Relaxed point defects in ErSbNi (F-43m)

Each is one defect in a periodic cell, named by the atoms that it adds and removes. Nearby atoms may have rearranged, and its site needn't be the most stable one. Unless it was free, the lattice is the bulk crystal's, which may come from another functional.

One interstitial H atom (Er4HNi4Sb4), relaxed in r2SCAN with the lattice free:
13
Lattice="0.1287 0.1301 -6.3225 6.3225 0.1302 -0.1288 6.3238 -6.0624 -6.3239" pbc="T T T"
Ni 8.091 -4.441 -11.11
Sb 3.403 -2.929 -9.511
Ni 5.083 -4.339 -8.102
Ni 8.091 -1.331 -7.998
H 10.518 -5.098 -7.343
Er 9.649 -3.097 -6.473
Er 6.324 0.226 -6.473
Sb 6.493 -2.929 -6.422
Sb 3.036 -0.193 -6.055
Ni 4.85 -1.461 -4.787
Er 6.459 -2.964 -3.284
Sb 0.17 0.044 -3.188
Er 3.325 0.096 -3.02
